Relaxed structures: R32 Ni3S2(10-11) on Fm-3m LaS(100)

1 cell of Ni3S2(10-11) on 1 of LaS(100), with [01-1-1] along [011]; the film is strained by +3.6% and +2.6% in the plane and −2.9% along its normal. The learned potential PET-MAD placed the film on the substrate, for up to three pairs of terminations. DFT then relaxed up to 6 Å on each side of the interface, with the rest of the substrate held and the rest of the film rigid, and the same atoms of each slab alone.

The interface (4 La, 9 Ni and 10 S atoms), relaxed in r2SCAN+rVV10:
23
Lattice="4.1477 0 0 0 4.1477 0 0 0 34.56" pbc="T T F"
S 4.146 0.006 6.776
La 2.072 2.08 7.023
La 0 0.004 9.82
S 2.072 2.078 9.829
La 2.076 2.062 12.674
S 0.004 4.139 12.839
S 2.079 2.029 15.576
La 0.006 0.012 15.866
Ni 2.038 1.734 17.897
S 4.085 2.64 18.189
Ni 4.097 0.605 18.969
S 2.02 0.651 19.917
Ni 1.059 2.737 20.044
Ni 2.179 1.621 21.926
S 0.063 2.633 22.01
Ni 0.08 0.576 22.936
S 2.147 0.549 23.858
Ni 1.127 2.668 23.935
Ni 2.257 1.547 25.791
S 0.13 2.612 25.899
Ni 0.135 0.583 26.874
Ni 1.352 2.72 27.694
S 2.16 0.622 27.808

The strained slab of R32 Ni3S2(10-11) alone (9 Ni and 6 S atoms), relaxed in r2SCAN+rVV10:
15
Lattice="4.1477 0 0 0 4.1477 0 0 0 23.04" pbc="T T F"
S 0.153 2.623 6.615
Ni 2.244 1.791 6.745
Ni 0.103 0.59 7.566
S 2.139 0.583 8.54
Ni 1.073 2.727 8.644
Ni 2.194 1.587 10.516
S 0.075 2.597 10.587
Ni 0.092 0.538 11.523
S 2.159 0.511 12.445
Ni 1.138 2.63 12.522
Ni 2.269 1.509 14.378
S 0.141 2.574 14.486
Ni 0.146 0.545 15.461
Ni 1.364 2.682 16.281
S 2.172 0.584 16.395
